Relaxed crystal structures

SiI2 (R-3), relaxed in r2SCAN+D4:
{"group": "R-3", "cell": {"a": 17.648, "c": 8.508}, "sites": [["Si", "18f", 0.1423, 0.0289, 0.0328], ["I", "18f", 0.1612, 0.0307, 0.3182], ["I", "18f", 0.2748, 0.0566, -0.1062]]}

Si5Br12 (R3), relaxed in r2SCAN+D4:
{"group": "R3", "cell": {"a": 14.073, "c": 9.494}, "sites": [["Si", "3a", 0, 0, 0], ["Si", "3a", 0, 0, 0.2494], ["Si", "9b", 0.1786, 0.1227, -0.083], ["Br", "9b", 0.0467, 0.1645, 0.3322], ["Br", "9b", 0.1817, 0.122, -0.3155], ["Br", "9b", 0.2265, 0.2887, -0.0074], ["Br", "9b", 0.2989, 0.0772, -0.008]]}

Si2I5 (P-1), relaxed in r2SCAN+D4:
{"group": "P-1", "cell": {"a": 7.464, "b": 7.754, "c": 10.973, "alpha": 73.4, "beta": 73.65, "gamma": 92.24}, "sites": [["Si", "2i", 0.0313, -0.0622, 0.1025], ["Si", "2i", -0.2181, -0.1074, 0.3015], ["I", "2i", 0.2805, 0.1416, 0.115], ["I", "2i", 0.1237, -0.3644, 0.1105], ["I", "2i", -0.3145, 0.1859, 0.3161], ["I", "2i", -0.483, -0.3099, 0.3094], ["I", "2i", -0.0931, -0.2489, 0.4847]]}

Si2Te3I2 (C2/m), relaxed in r2SCAN+D4:
{"group": "C2/m", "cell": {"a": 6.138, "b": 31.16, "c": 5.734, "beta": 91.41}, "sites": [["Si", "4g", 0, 0.0517, 0], ["Si", "4g", 0, 0.1534, 0], ["Te", "4i", 0.232, 0, 0.2345], ["Te", "8j", 0.2281, 0.1029, 0.7709], ["I", "8j", 0.236, 0.2001, 0.245]]}

Si3I3Br4 (P-1), relaxed in r2SCAN+D4:
{"group": "P-1", "cell": {"a": 7.471, "b": 7.19, "c": 14.356, "alpha": 91.54, "beta": 79.48, "gamma": 100.52}, "sites": [["Si", "2i", -0.1229, -0.0502, 0.0634], ["Si", "2i", -0.0296, -0.124, 0.2049], ["Si", "2i", -0.2562, -0.1445, 0.3429], ["Br", "2i", 0.2072, 0.0918, 0.233], ["Br", "2i", 0.0513, -0.4058, 0.1823], ["Br", "2i", -0.294, -0.3124, 0.0199], ["Br", "2i", -0.2878, 0.1782, 0.0893], ["I", "2i", -0.3178, 0.1721, 0.384], ["I", "2i", -0.5354, -0.352, 0.3113], ["I", "2i", -0.1293, -0.2756, 0.4668]]}

Si6I7Br7 (P1), relaxed in r2SCAN+D4:
{"group": "P1", "cell": {"a": 7.321, "b": 7.582, "c": 14.248, "alpha": 77, "beta": 78.83, "gamma": 93.76}, "sites": [["Si", "1a", -0.1131, -0.0116, 0.0741], ["Si", "1a", 0.1086, 0.0149, -0.0746], ["Si", "1a", -0.0155, -0.1157, 0.2238], ["Si", "1a", 0.013, 0.1157, -0.2253], ["Si", "1a", -0.2445, -0.1379, 0.3688], ["Si", "1a", 0.2427, 0.136, -0.3697], ["I", "1a", 0.2406, 0.0966, 0.2352], ["I", "1a", -0.2458, -0.0944, -0.2367], ["Br", "1a", 0.0657, -0.3962, 0.2344], ["I", "1a", -0.073, 0.4257, -0.2387], ["I", "1a", -0.3798, -0.2272, 0.0767], ["I", "1a", 0.3753, 0.2314, -0.0782], ["I", "1a", -0.206, 0.2913, 0.0785], ["I", "1a", 0.2016, -0.2898, -0.0732], ["Br", "1a", -0.3192, 0.1353, 0.3802], ["Br", "1a", 0.3213, -0.1374, -0.3783], ["Br", "1a", -0.4973, -0.3193, 0.3757], ["Br", "1a", 0.4932, 0.3208, -0.3771], ["Br", "1a", -0.1133, -0.2562, 0.4924], ["Br", "1a", 0.1129, 0.2476, -0.4949]]}
